Relaxed structures: R-3c Cr2O3(01-12) on P63mc ZnO(10-10)

2 cells of Cr2O3(01-12) on 3 of ZnO(10-10), with [01-1-1] along [0001]; the film is strained by −1.9% and −3.0% in the plane and +2.7% along its normal. The learned potential PET-MAD placed the film on the substrate, for up to three pairs of terminations. DFT then relaxed up to 6 Å on each side of the interface, with the rest of the substrate held and the rest of the film rigid, and the same atoms of each slab alone.

The strained slab of R-3c Cr2O3(01-12) alone (40 Cr and 60 O atoms), relaxed in r2SCAN+rVV10:
100
Lattice="0 5.2019 0 -9.6961 0 0 0 0 30.24" pbc="T T F"
O -6.045 2.549 6.651
O -1.197 2.549 6.65
O -5.081 5.15 6.651
O -0.233 5.151 6.65
Cr -6.673 0.81 7.114
Cr -1.825 0.81 7.114
Cr -9.301 3.411 7.114
Cr -4.453 3.411 7.114
O -8.275 1.873 7.709
O -3.427 1.873 7.709
O -7.699 4.474 7.709
O -2.852 4.474 7.709
Cr -9.186 0.356 8.443
Cr -4.338 0.356 8.444
Cr -6.788 2.957 8.444
Cr -1.94 2.957 8.444
O -6.045 1.166 8.904
O -1.196 1.166 8.904
O -5.082 3.767 8.904
O -0.234 3.767 8.904
O -8.474 0.356 10.291
O -3.625 0.355 10.291
O -7.501 2.956 10.292
O -2.652 2.956 10.292
Cr -6.787 1.166 10.712
Cr -1.939 1.166 10.712
Cr -9.187 3.768 10.712
Cr -4.338 3.767 10.712
O -5.274 2.244 11.428
O -0.425 2.244 11.428
O -5.853 4.845 11.428
O -1.005 4.845 11.428
Cr -9.201 0.72 12.152
Cr -4.353 0.72 12.152
Cr -6.774 3.32 12.154
Cr -1.925 3.32 12.154
O -7.515 1.55 12.553
O -2.667 1.55 12.553
O -8.459 4.152 12.553
O -3.611 4.152 12.553
O -5.09 0.717 13.978
O -0.242 0.717 13.978
O -6.035 3.317 13.979
O -1.187 3.317 13.979
Cr -6.777 1.546 14.379
Cr -1.929 1.546 14.379
Cr -9.197 4.149 14.378
Cr -4.349 4.149 14.378
O -7.7 0.029 15.127
O -2.852 0.029 15.127
O -8.275 2.63 15.127
O -3.427 2.63 15.127
Cr -9.197 1.111 15.876
Cr -4.349 1.111 15.876
Cr -6.777 3.713 15.874
Cr -1.929 3.713 15.874
O -6.035 1.944 16.275
O -1.187 1.944 16.275
O -5.091 4.544 16.275
O -0.243 4.544 16.275
O -8.46 1.108 17.701
O -3.611 1.108 17.701
O -7.515 3.71 17.7
O -2.667 3.71 17.7
Cr -6.773 1.94 18.1
Cr -1.925 1.94 18.1
Cr -9.201 4.54 18.101
Cr -4.353 4.54 18.101
O -5.851 0.421 18.85
O -1.003 0.421 18.85
O -5.276 3.022 18.849
O -0.428 3.022 18.849
Cr -9.206 1.595 19.661
Cr -4.358 1.595 19.661
Cr -6.768 4.195 19.662
Cr -1.92 4.195 19.662
O -7.512 2.363 20.033
O -2.664 2.363 20.033
O -8.462 4.964 20.032
O -3.614 4.964 20.032
O -5.095 1.471 21.42
O -0.246 1.471 21.42
O -6.028 4.071 21.42
O -1.18 4.071 21.42
Cr -6.811 2.222 21.832
Cr -1.963 2.222 21.832
Cr -9.162 4.824 21.832
Cr -4.313 4.824 21.832
O -7.707 0.756 22.668
O -2.858 0.756 22.668
O -8.265 3.357 22.669
O -3.417 3.357 22.669
Cr -9.348 1.909 23.291
Cr -4.5 1.909 23.291
Cr -6.623 4.51 23.291
Cr -1.775 4.51 23.291
O -5.048 0.167 23.718
O -0.2 0.167 23.718
O -6.074 2.767 23.719
O -1.226 2.767 23.719
